Relaxed surfaces of ScZrC2 (R-3m)

Miller indices refer to the conventional cell with roughly a = 3.3 Å, c = 16.2 Å. A slab's termination, or an adsorbate's site, needn't be the most stable one. Unless it was free, the lattice is the bulk crystal's, which may come from another functional.

A (10-14) slab (8 C, 4 Sc and 4 Zr atoms), relaxed in r2SCAN:
16
Lattice="3.3245 0 0 0 6.6373 0 0 0 22.0776" pbc="T T F"
C 0 3.334 7.539
C 0 6.572 7.55
Sc 1.662 1.646 7.56
Zr 1.662 4.945 7.57
C 1.662 4.987 9.815
C 1.662 1.619 9.883
Sc 0 3.304 9.881
Zr 0 6.627 9.873
C 0 0.022 12.194
Zr 1.662 1.652 12.205
Sc 1.662 4.974 12.196
C 0 3.292 12.262
C 1.662 1.707 14.528
Zr 0 3.334 14.507
C 1.662 4.945 14.538
Sc 0 6.633 14.517

A (10-14) slab with F added as an adsorbate (16 C, 1 F, 8 Sc and 8 Zr atoms), relaxed in r2SCAN with the first 16 atoms held:
33
Lattice="-6.6491 0 0 -3.3245 -6.6373 0 0 0 22.0776" pbc="T T F"
Sc -8.311 -4.992 6.31
Sc -4.987 -4.992 6.31
C -6.649 -3.303 6.289
C -3.325 -3.303 6.289
Zr -4.987 -1.693 6.32
Zr -1.662 -1.693 6.32
C -6.649 -0.065 6.3
C -3.325 -0.065 6.3
C -8.311 -5.018 8.633
C -4.987 -5.018 8.633
Sc -6.649 -3.333 8.631
Sc -3.325 -3.333 8.631
C -4.987 -1.65 8.565
C -1.662 -1.65 8.565
Zr -6.649 -0.01 8.623
Zr -3.325 -0.01 8.623
C -6.654 -6.609 10.945
C -3.32 -6.609 10.945
Zr -8.311 -4.988 10.931
Sc -4.987 -1.651 10.919
Zr -4.987 -5.004 10.979
C -6.647 -3.343 10.994
C -3.326 -3.343 10.994
Sc -1.662 -1.645 10.967
C -4.987 -1.809 13.147
C -8.311 -4.804 13.151
Zr -6.648 -3.289 13.233
Zr -3.326 -3.289 13.233
C -4.987 -4.947 13.322
C -1.662 -1.66 13.343
Sc -9.907 -6.627 13.408
Sc -6.715 -6.627 13.408
F -8.311 -6.602 14.837

A (10-14) slab with F added as an adsorbate (16 C, 1 F, 8 Sc and 8 Zr atoms), relaxed in r2SCAN with the first 16 atoms held:
33
Lattice="-6.6491 0 0 -3.3245 -6.6373 0 0 0 22.0776" pbc="T T F"
Sc -8.311 -4.992 6.31
Sc -4.987 -4.992 6.31
C -6.649 -3.303 6.289
C -3.325 -3.303 6.289
Zr -4.987 -1.693 6.32
Zr -1.662 -1.693 6.32
C -6.649 -0.065 6.3
C -3.325 -0.065 6.3
C -8.311 -5.018 8.633
C -4.987 -5.018 8.633
Sc -6.649 -3.333 8.631
Sc -3.325 -3.333 8.631
C -4.987 -1.65 8.565
C -1.662 -1.65 8.565
Zr -6.649 -0.01 8.623
Zr -3.325 -0.01 8.623
C -6.649 -6.618 10.937
C -3.325 -6.614 10.942
C -3.325 -3.358 10.922
Zr -8.323 -4.977 10.97
Zr -4.975 -4.977 10.97
C -6.649 -3.35 11.011
Sc -4.973 -1.675 10.957
Sc -1.676 -1.675 10.957
C -8.289 -4.956 13.25
C -5.009 -4.956 13.25
Zr -6.649 -3.304 13.247
C -5.007 -1.687 13.259
C -1.642 -1.687 13.259
Sc -6.649 -0.024 13.285
Sc -3.325 -0.006 13.274
Zr -3.325 -3.311 13.575
F -3.325 -3.377 15.519

A (10-14) slab with F added as an adsorbate (16 C, 1 F, 8 Sc and 8 Zr atoms), relaxed in r2SCAN with the first 16 atoms held:
33
Lattice="-6.6491 0 0 -3.3245 -6.6373 0 0 0 22.0776" pbc="T T F"
Sc -8.311 -4.992 6.31
Sc -4.987 -4.992 6.31
C -6.649 -3.303 6.289
C -3.325 -3.303 6.289
Zr -4.987 -1.693 6.32
Zr -1.662 -1.693 6.32
C -6.649 -0.065 6.3
C -3.325 -0.065 6.3
C -8.311 -5.018 8.633
C -4.987 -5.018 8.633
Sc -6.649 -3.333 8.631
Sc -3.325 -3.333 8.631
C -4.987 -1.65 8.565
C -1.662 -1.65 8.565
Zr -6.649 -0.01 8.623
Zr -3.325 -0.01 8.623
C -6.649 -6.607 10.948
C -3.325 -6.603 10.89
Zr -8.315 -4.987 10.965
Zr -4.983 -4.987 10.965
C -6.649 -3.332 10.998
C -3.325 -3.349 10.998
Sc -4.99 -1.653 10.95
Sc -1.659 -1.653 10.95
C -8.268 -4.893 13.241
C -5.03 -4.893 13.241
Zr -6.649 -3.279 13.248
C -4.944 -1.706 13.249
C -1.705 -1.706 13.249
Sc -6.649 -6.631 13.294
Zr -3.325 -3.289 13.257
Sc -3.325 -6.615 13.56
F -3.325 -6.551 15.425
